Relaxed structures from a DFT study of gaseous PtHMe3; name: hydridotrimethylplatinum

They can include metastable forms and fragments. An ion may have rearranged or come apart. Learned potentials proposed many of the starting structures.

The cation of PtHMe3 (3 C, 10 H and 1 Pt atoms, charge +1, doublet), relaxed in ωB97X-D3(BJ):
14
pbc="F F F"
Pt 0.245 -0.018 0.015
H 0.559 -0.116 -1.458
C -0.976 -1.633 -0.112
H -1.566 -1.642 0.819
H -1.623 -1.594 -0.998
H -0.289 -2.493 -0.166
C -1.288 1.237 -0.35
H -1.825 1.328 0.609
H -1.946 0.864 -1.146
H -0.812 2.186 -0.644
C 2.186 0.43 0.794
H 2.076 0.586 1.877
H 2.484 1.33 0.234
H 2.774 -0.463 0.526

The anion of PtHMe3 (3 C, 10 H and 1 Pt atoms, charge -1, doublet), relaxed in ωB97X-D3(BJ):
14
pbc="F F F"
Pt 0.244 0.456 -0.284
H 0.662 0.76 -1.798
C -0.605 -1.063 0.848
H -0.631 -0.647 1.877
H -1.638 -1.296 0.54
H 0.01 -1.979 0.858
C -1.679 1.275 -0.631
H -2.282 1.318 0.301
H -2.258 0.661 -1.351
H -1.656 2.304 -1.046
C 2.174 -0.324 0.112
H 2.301 -0.584 1.184
H 2.998 0.373 -0.149
H 2.361 -1.256 -0.461

The neutral form of PtHMe2 (2 C, 7 H and 1 Pt atoms, doublet), relaxed in ωB97X-D3(BJ):
10
pbc="F F F"
Pt -0.379 0.393 -0.113
H 0.79 1.344 -0.072
C -0.363 0.118 1.925
H 0.64 -0.015 2.327
H -0.977 -0.758 2.162
H -0.819 1.015 2.361
C 0.216 -0.424 -1.903
H 1.286 -0.62 -1.945
H -0.339 -1.355 -2.062
H -0.056 0.302 -2.679

The cation of PtHMe2 (2 C, 7 H and 1 Pt atoms, charge +1, singlet), relaxed in ωB97X-D3(BJ):
10
pbc="F F F"
Pt 0.48 0.667 0.808
H 1.314 -0.557 1.094
C -1.186 -0.427 0.876
H -1.965 0.2 0.434
H -1.071 -1.366 0.339
H -1.361 -0.597 1.944
C 0.891 0.519 -1.137
H 1.915 0.896 -1.233
H 0.171 1.173 -1.639
H 0.812 -0.508 -1.486

The anion of PtHMe2 (2 C, 7 H and 1 Pt atoms, charge -1, singlet), relaxed in ωB97X-D3(BJ):
10
pbc="F F F"
Pt -0.038 -0.047 0.002
H 0.856 1.17 -0.042
C -0.396 0.169 2.068
H 0.516 0.101 2.684
H -1.067 -0.634 2.432
H -0.886 1.118 2.337
C 0.223 -0.403 -2.06
H 1.27 -0.595 -2.346
H -0.347 -1.299 -2.375
H -0.13 0.421 -2.701
